Relaxed surfaces of ScP (Fm-3m)

Miller indices refer to the conventional cell with roughly a = 5.3 Å. A slab's termination, or an adsorbate's site, needn't be the most stable one. Unless it was free, the lattice is the bulk crystal's, which may come from another functional.

A (100) slab (3 P and 3 Sc atoms), relaxed in RPBE:
6
Lattice="3.7897 0 0 0 3.7897 0 0 0 20.2595" pbc="T T F"
P 0 0 7.384
Sc 1.895 1.895 7.546
Sc 0 0 10.13
P 1.895 1.895 10.13
Sc 1.895 1.895 12.713
P 0 0 12.876

A (100) slab with H added as an adsorbate (1 H, 6 P and 6 Sc atoms), relaxed in RPBE with the first 8 atoms held:
13
Lattice="3.7897 3.7897 0 -3.7897 3.7897 0 0 0 20.2595" pbc="T T F"
P 0 0 6.134
P 0 3.79 6.134
Sc -1.895 1.895 6.296
Sc 1.895 1.895 6.296
Sc 0 0 8.88
P -1.895 1.895 8.88
P 1.895 1.895 8.88
Sc 0 3.79 8.88
Sc 1.819 1.862 11.424
Sc 1.819 5.717 11.424
P -0.055 3.79 11.69
P 3.626 3.79 11.664
H -2.866 3.79 12.665

A (100) slab with H added as an adsorbate (1 H, 6 P and 6 Sc atoms), relaxed in RPBE with the first 8 atoms held:
13
Lattice="3.7897 3.7897 0 -3.7897 3.7897 0 0 0 20.2595" pbc="T T F"
P 0 0 6.134
P 0 3.79 6.134
Sc -1.895 1.895 6.296
Sc 1.895 1.895 6.296
Sc 0 0 8.88
P -1.895 1.895 8.88
P 1.895 1.895 8.88
Sc 0 3.79 8.88
Sc -1.895 1.895 11.423
Sc 1.895 1.895 11.423
P 0 3.79 11.687
P 0 0 11.82
H 0 0 13.256

A (100) slab with CO added as an adsorbate (1 C, 1 O, 6 P and 6 Sc atoms), relaxed in RPBE with the first 8 atoms held:
14
Lattice="3.7897 3.7897 0 -3.7897 3.7897 0 0 0 20.2595" pbc="T T F"
P 0 0 6.134
P 0 3.79 6.134
Sc -1.895 1.895 6.296
Sc 1.895 1.895 6.296
Sc 0 0 8.88
P -1.895 1.895 8.88
P 1.895 1.895 8.88
Sc 0 3.79 8.88
Sc -1.895 5.683 11.456
Sc 1.895 5.683 11.514
P 0 3.789 11.629
P 0 7.578 11.629
C 1.895 5.678 13.917
O 1.895 5.675 15.061
